Relaxed structures from a DFT study of benzaldehyde adsorbed on amorphous Al2O3 with 7.2 OH per nm²

They can include metastable forms and reference structures, such as a clean host or a free molecule. Learned potentials proposed many of the starting structures, and made any amorphous part.

A slab (Al36C7H20O62), relaxed in r2SCAN+rVV10 with the first 52 atoms held:
125
Lattice="10.3634 0 0 -0.0736 10.699 0 0 0 33" pbc="T T F"
H 0.559 4.656 5
H 9.607 0.713 5.199
H 5.632 10.403 5.731
O 0.467 5.129 5.829
O 9.748 10.666 5.761
H 9.216 6.821 6.071
O 5.081 10.394 6.52
H 5.85 3.325 6.611
H 1.074 0.032 6.696
O 8.667 6.339 6.703
O 9.895 2.857 6.856
O 7.309 9.059 6.923
O 7.394 1.112 7.008
O 5.21 2.731 7.013
O 2.407 3.369 7.13
Al 9.449 4.684 7.081
Al 1.776 5.05 7.104
O 2.843 6.349 7.106
Al 8.641 10.293 7.097
O 1.708 0.529 7.281
Al 1.059 2.227 7.485
Al 5.694 1.061 7.626
O 7.882 4.029 7.639
O 9.609 8.793 7.656
Al 5.698 9.097 7.78
Al 8.473 2.212 7.85
Al 8.071 7.673 7.858
O 3.776 9.044 8.201
Al 3.864 3.176 8.336
O 0.419 4.942 8.326
O 9.387 0.712 8.424
Al 3.141 7.388 8.432
O 4.031 1.361 8.509
O 6.329 7.542 8.528
Al 2.936 10.63 8.5
O 5.972 10.427 8.972
Al 6.879 4.149 9.114
O 0.801 2.328 9.245
O 5.134 4.168 9.174
Al 10.305 8.272 9.16
O 1.593 7.613 9.329
O 9.011 7.104 9.36
O 7.605 2.534 9.503
O 2.728 4.054 9.619
Al 0.226 0.58 9.739
O 4.096 6.629 9.674
Al 0.954 4.024 9.782
O 1.936 10.629 9.955
O 7.274 5.504 10.122
Al 5.875 6.843 10.183
O 9.971 9.604 10.252
Al 4.009 4.947 10.604
Al 5.903 10.118 10.645
Al 8.886 5.946 10.722
O 10.041 4.547 10.948
Al 8.034 1.819 11.082
Al 1.986 7.267 11.08
O 9.754 1.317 11.22
O 6.381 8.441 11.206
O 4.399 10.528 11.501
O 6.89 0.571 11.577
O 2.476 5.648 11.56
O 5.232 5.972 11.611
O 4.53 3.548 11.745
O 0.261 7.419 11.653
Al 2.563 10.389 11.684
Al 10.098 9.12 11.899
O 2.745 8.525 12.063
O 7.692 3.127 12.196
O 2.321 1.423 12.338
O 8.594 5.947 12.538
O 0.894 10.217 12.525
Al 0.424 1.2 12.713
Al 6.038 3.333 12.749
Al 3.511 2.59 12.831
Al 9.584 4.365 12.809
Al 7.067 8.462 12.894
Al 5.364 0.229 13.037
O 8.817 8.646 12.979
O 0.267 2.918 13.329
Al 2.252 5.345 13.294
Al 5.14 6.133 13.306
Al 9.942 7.012 13.445
O 5.095 1.91 13.497
O 0.536 5.491 13.525
H 1.183 3.261 13.65
O 2.639 3.741 13.793
O 6.631 9.974 13.777
O 6.019 4.691 13.877
O 3.491 6.553 13.879
O 6.466 7.14 13.873
Al 2.851 8.326 13.934
O 3.903 9.975 13.911
O 9.481 0.888 13.975
O 0.986 8.033 14.157
O 8.647 4.133 14.394
Al 7.597 5.623 14.392
Al 8.077 10.618 14.617
Al 9.179 2.499 14.853
H 3.905 10.083 14.877
O 8.923 6.782 14.962
H 0.747 8.487 14.973
O 7.62 1.529 15.3
H 8.659 7.621 15.392
H 6.816 1.806 15.746
O 3.031 8.61 15.698
O 8.518 9.424 15.807
H 4.986 5.985 16.078
O 6.91 5.371 16.248
O 10.168 2.531 16.279
H 3.149 4.598 16.285
H 2.742 7.924 16.3
C 5.694 5.208 16.415
H 8.945 9.725 16.61
H 2.115 2.394 16.748
H 10.252 3.4 16.677
C 3.738 3.804 16.729
C 3.163 2.565 16.979
C 5.104 4.007 16.957
C 3.953 1.545 17.495
C 5.893 2.978 17.495
H 3.517 0.568 17.675
H 6.95 3.152 17.665
C 5.31 1.754 17.771
H 5.908 0.949 18.18

A slab (Al36C7H20O62), relaxed in r2SCAN+rVV10 with the first 52 atoms held:
125
Lattice="10.3634 0 0 -0.0736 10.699 0 0 0 33" pbc="T T F"
H 0.559 4.656 5
H 9.607 0.713 5.199
H 5.632 10.403 5.731
O 0.467 5.129 5.829
O 9.748 10.666 5.761
H 9.216 6.821 6.071
O 5.081 10.394 6.52
H 5.85 3.325 6.611
H 1.074 0.032 6.696
O 8.667 6.339 6.703
O 9.895 2.857 6.856
O 7.309 9.059 6.923
O 7.394 1.112 7.008
O 5.21 2.731 7.013
O 2.407 3.369 7.13
Al 9.449 4.684 7.081
Al 1.776 5.05 7.104
O 2.843 6.349 7.106
Al 8.641 10.293 7.097
O 1.708 0.529 7.281
Al 1.059 2.227 7.485
Al 5.694 1.061 7.626
O 7.882 4.029 7.639
O 9.609 8.793 7.656
Al 5.698 9.097 7.78
Al 8.473 2.212 7.85
Al 8.071 7.673 7.858
O 3.776 9.044 8.201
Al 3.864 3.176 8.336
O 0.419 4.942 8.326
O 9.387 0.712 8.424
Al 3.141 7.388 8.432
O 4.031 1.361 8.509
O 6.329 7.542 8.528
Al 2.936 10.63 8.5
O 5.972 10.427 8.972
Al 6.879 4.149 9.114
O 0.801 2.328 9.245
O 5.134 4.168 9.174
Al 10.305 8.272 9.16
O 1.593 7.613 9.329
O 9.011 7.104 9.36
O 7.605 2.534 9.503
O 2.728 4.054 9.619
Al 0.226 0.58 9.739
O 4.096 6.629 9.674
Al 0.954 4.024 9.782
O 1.936 10.629 9.955
O 7.274 5.504 10.122
Al 5.875 6.843 10.183
O 9.971 9.604 10.252
Al 4.009 4.947 10.604
Al 5.897 10.122 10.642
Al 8.885 5.939 10.72
O 10.043 4.545 10.951
Al 8.032 1.821 11.086
Al 1.995 7.266 11.079
O 9.752 1.318 11.22
O 6.378 8.448 11.193
O 4.394 10.533 11.498
O 6.886 0.571 11.579
O 2.478 5.646 11.563
O 5.236 5.968 11.61
O 0.274 7.429 11.661
Al 2.557 10.395 11.687
O 4.53 3.553 11.754
Al 10.099 9.128 11.897
O 2.753 8.529 12.059
O 7.689 3.126 12.201
O 2.316 1.427 12.333
O 8.602 5.944 12.537
O 0.891 10.221 12.531
Al 0.409 1.201 12.72
Al 3.506 2.591 12.832
Al 6.039 3.341 12.759
Al 9.595 4.364 12.819
Al 7.07 8.479 12.872
Al 5.354 0.236 13.029
O 8.816 8.65 12.966
O 0.268 2.914 13.35
Al 2.262 5.341 13.302
Al 5.149 6.12 13.309
Al 9.963 7.017 13.431
O 5.093 1.913 13.502
O 0.544 5.491 13.524
H 1.201 3.256 13.655
O 2.627 3.731 13.799
O 6.473 7.154 13.838
O 6.61 9.977 13.779
O 6.038 4.694 13.891
O 3.504 6.546 13.866
Al 2.875 8.317 13.923
O 3.874 9.994 13.908
O 9.44 0.892 13.961
O 1.016 8.033 14.161
O 8.655 4.145 14.406
Al 7.604 5.633 14.362
Al 8.038 10.645 14.626
Al 9.181 2.507 14.869
O 8.943 6.809 14.942
H 3.862 10.13 14.867
H 0.804 8.402 15.026
O 7.606 1.559 15.328
H 8.677 7.66 15.345
H 6.784 1.888 15.69
O 3.107 8.535 15.698
O 8.427 9.438 15.828
H 5.993 7.477 16.098
O 6.89 5.669 16.196
H 2.848 7.781 16.23
O 10.134 2.447 16.304
H 0.311 3.205 16.524
H 8.959 9.73 16.571
C 6.205 6.572 16.686
H 4.593 8.355 17.757
C 5.633 6.491 18.012
C 4.792 7.528 18.431
H 6.542 4.608 18.497
C 5.885 5.395 18.847
C 4.197 7.463 19.682
H 3.535 8.254 20.011
C 5.293 5.342 20.094
C 4.449 6.373 20.509
H 5.48 4.5 20.749
H 3.982 6.318 21.485

A slab (Al36C7H20O62), relaxed in r2SCAN+rVV10 with the first 52 atoms held:
125
Lattice="10.3634 0 0 -0.0736 10.699 0 0 0 33" pbc="T T F"
H 0.559 4.656 5
H 9.607 0.713 5.199
H 5.632 10.403 5.731
O 0.467 5.129 5.829
O 9.748 10.666 5.761
H 9.216 6.821 6.071
O 5.081 10.394 6.52
H 5.85 3.325 6.611
H 1.074 0.032 6.696
O 8.667 6.339 6.703
O 9.895 2.857 6.856
O 7.309 9.059 6.923
O 7.394 1.112 7.008
O 5.21 2.731 7.013
O 2.407 3.369 7.13
Al 9.449 4.684 7.081
Al 1.776 5.05 7.104
O 2.843 6.349 7.106
Al 8.641 10.293 7.097
O 1.708 0.529 7.281
Al 1.059 2.227 7.485
Al 5.694 1.061 7.626
O 7.882 4.029 7.639
O 9.609 8.793 7.656
Al 5.698 9.097 7.78
Al 8.473 2.212 7.85
Al 8.071 7.673 7.858
O 3.776 9.044 8.201
Al 3.864 3.176 8.336
O 0.419 4.942 8.326
O 9.387 0.712 8.424
Al 3.141 7.388 8.432
O 4.031 1.361 8.509
O 6.329 7.542 8.528
Al 2.936 10.63 8.5
O 5.972 10.427 8.972
Al 6.879 4.149 9.114
O 0.801 2.328 9.245
O 5.134 4.168 9.174
Al 10.305 8.272 9.16
O 1.593 7.613 9.329
O 9.011 7.104 9.36
O 7.605 2.534 9.503
O 2.728 4.054 9.619
Al 0.226 0.58 9.739
O 4.096 6.629 9.674
Al 0.954 4.024 9.782
O 1.936 10.629 9.955
O 7.274 5.504 10.122
Al 5.875 6.843 10.183
O 9.971 9.604 10.252
Al 4.009 4.947 10.604
Al 5.893 10.122 10.644
Al 8.895 5.936 10.704
O 10.051 4.547 10.95
Al 8.022 1.814 11.083
Al 1.984 7.264 11.084
O 9.748 1.324 11.212
O 6.378 8.443 11.184
O 4.394 10.518 11.512
O 6.899 0.551 11.573
O 2.474 5.645 11.568
O 5.226 5.976 11.624
O 0.251 7.406 11.647
Al 2.555 10.393 11.688
O 4.519 3.56 11.75
Al 10.099 9.114 11.896
O 2.716 8.535 12.072
O 7.648 3.123 12.175
O 2.322 1.418 12.336
O 8.606 5.917 12.522
O 0.874 10.225 12.539
Al 0.403 1.211 12.712
Al 3.505 2.589 12.826
Al 6.018 3.332 12.758
Al 9.659 4.344 12.808
Al 7.061 8.486 12.861
O 8.813 8.623 12.966
Al 5.345 0.221 13.059
O 0.328 2.925 13.292
Al 2.27 5.349 13.309
Al 5.117 6.143 13.331
O 5.083 1.909 13.483
O 0.55 5.505 13.539
Al 9.945 7.018 13.452
H 1.238 3.249 13.638
O 2.675 3.75 13.82
O 6.486 7.138 13.808
O 6.625 9.969 13.774
O 9.423 0.932 13.941
O 6.038 4.707 13.894
O 3.472 6.587 13.877
O 3.897 9.97 13.933
Al 2.815 8.348 13.954
Al 7.625 5.612 14.123
O 0.933 8.057 14.17
O 8.642 4.111 14.346
Al 8.07 10.611 14.619
Al 9.073 2.48 14.91
O 8.861 6.72 14.941
H 0.628 8.661 14.859
H 3.871 10.127 14.893
H 8.599 7.573 15.345
O 7.593 1.46 15.381
O 2.952 8.643 15.71
O 8.6 9.375 15.737
H 6.777 1.577 15.913
O 10.063 2.535 16.318
H 2.414 8.126 16.309
H 0.195 3.336 16.486
H 3.385 4.891 16.456
O 5.198 1.491 16.573
H 3.48 2.542 16.598
H 4.441 7.146 16.583
H 8.863 9.664 16.612
C 4.582 2.541 16.685
C 4.435 4.996 16.708
C 5.022 6.251 16.778
C 5.206 3.846 16.896
C 6.384 6.354 17.049
H 6.847 7.335 17.081
C 6.567 3.959 17.199
C 7.155 5.211 17.27
H 7.162 3.071 17.38
H 8.213 5.3 17.485

A slab (Al36C7H20O62), relaxed in r2SCAN+rVV10 with the first 52 atoms held:
125
Lattice="10.3634 0 0 -0.0736 10.699 0 0 0 33" pbc="T T F"
H 0.559 4.656 5
H 9.607 0.713 5.199
H 5.632 10.403 5.731
O 0.467 5.129 5.829
O 9.748 10.666 5.761
H 9.216 6.821 6.071
O 5.081 10.394 6.52
H 5.85 3.325 6.611
H 1.074 0.032 6.696
O 8.667 6.339 6.703
O 9.895 2.857 6.856
O 7.309 9.059 6.923
O 7.394 1.112 7.008
O 5.21 2.731 7.013
O 2.407 3.369 7.13
Al 9.449 4.684 7.081
Al 1.776 5.05 7.104
O 2.843 6.349 7.106
Al 8.641 10.293 7.097
O 1.708 0.529 7.281
Al 1.059 2.227 7.485
Al 5.694 1.061 7.626
O 7.882 4.029 7.639
O 9.609 8.793 7.656
Al 5.698 9.097 7.78
Al 8.473 2.212 7.85
Al 8.071 7.673 7.858
O 3.776 9.044 8.201
Al 3.864 3.176 8.336
O 0.419 4.942 8.326
O 9.387 0.712 8.424
Al 3.141 7.388 8.432
O 4.031 1.361 8.509
O 6.329 7.542 8.528
Al 2.936 10.63 8.5
O 5.972 10.427 8.972
Al 6.879 4.149 9.114
O 0.801 2.328 9.245
O 5.134 4.168 9.174
Al 10.305 8.272 9.16
O 1.593 7.613 9.329
O 9.011 7.104 9.36
O 7.605 2.534 9.503
O 2.728 4.054 9.619
Al 0.226 0.58 9.739
O 4.096 6.629 9.674
Al 0.954 4.024 9.782
O 1.936 10.629 9.955
O 7.274 5.504 10.122
Al 5.875 6.843 10.183
O 9.971 9.604 10.252
Al 4.009 4.947 10.604
Al 5.897 10.12 10.643
Al 8.885 5.942 10.72
O 10.044 4.543 10.951
Al 8.033 1.815 11.081
Al 1.993 7.263 11.078
O 9.756 1.322 11.221
O 6.373 8.446 11.202
O 4.395 10.541 11.498
O 6.893 0.564 11.575
O 2.478 5.644 11.567
O 5.233 5.969 11.616
O 4.523 3.547 11.749
O 0.271 7.423 11.656
Al 2.56 10.391 11.682
Al 10.097 9.123 11.896
O 2.751 8.529 12.048
O 7.685 3.121 12.19
O 2.32 1.424 12.34
O 8.6 5.94 12.534
O 0.894 10.216 12.524
Al 0.418 1.195 12.716
Al 6.037 3.348 12.74
Al 3.51 2.588 12.837
Al 9.603 4.364 12.81
Al 7.068 8.479 12.887
Al 5.354 0.23 13.036
O 8.815 8.637 12.959
Al 2.261 5.348 13.308
Al 5.149 6.128 13.322
O 0.275 2.906 13.367
Al 9.959 7.017 13.432
O 5.106 1.915 13.505
O 0.54 5.484 13.523
H 1.218 3.259 13.651
O 2.621 3.729 13.8
O 6.623 9.987 13.784
O 6.034 4.691 13.881
O 3.502 6.553 13.873
O 6.48 7.148 13.854
Al 2.86 8.318 13.912
O 3.898 9.977 13.906
O 9.453 0.884 13.962
O 1.011 8.023 14.145
Al 7.599 5.638 14.338
O 8.649 4.133 14.377
Al 8.05 10.644 14.641
Al 9.184 2.499 14.836
O 8.944 6.797 14.946
H 3.916 10.014 14.879
H 0.902 8.213 15.086
H 8.665 7.645 15.35
O 7.613 1.567 15.354
H 6.722 1.911 15.449
O 3.003 8.569 15.691
O 8.468 9.441 15.824
O 6.975 5.49 16.197
H 3.264 7.809 16.208
O 10.038 2.54 16.349
H 0.561 2.901 16.36
H 9.056 9.709 16.531
H 8.6 4.421 16.756
C 7.612 4.824 17.02
H 5.348 5.728 18.185
C 7.1 4.498 18.333
H 8.748 3.172 18.696
C 5.896 5.032 18.809
C 7.834 3.591 19.106
C 5.439 4.666 20.06
C 7.361 3.221 20.356
H 4.513 5.075 20.442
C 6.171 3.761 20.83
H 7.915 2.512 20.959
H 5.804 3.476 21.809
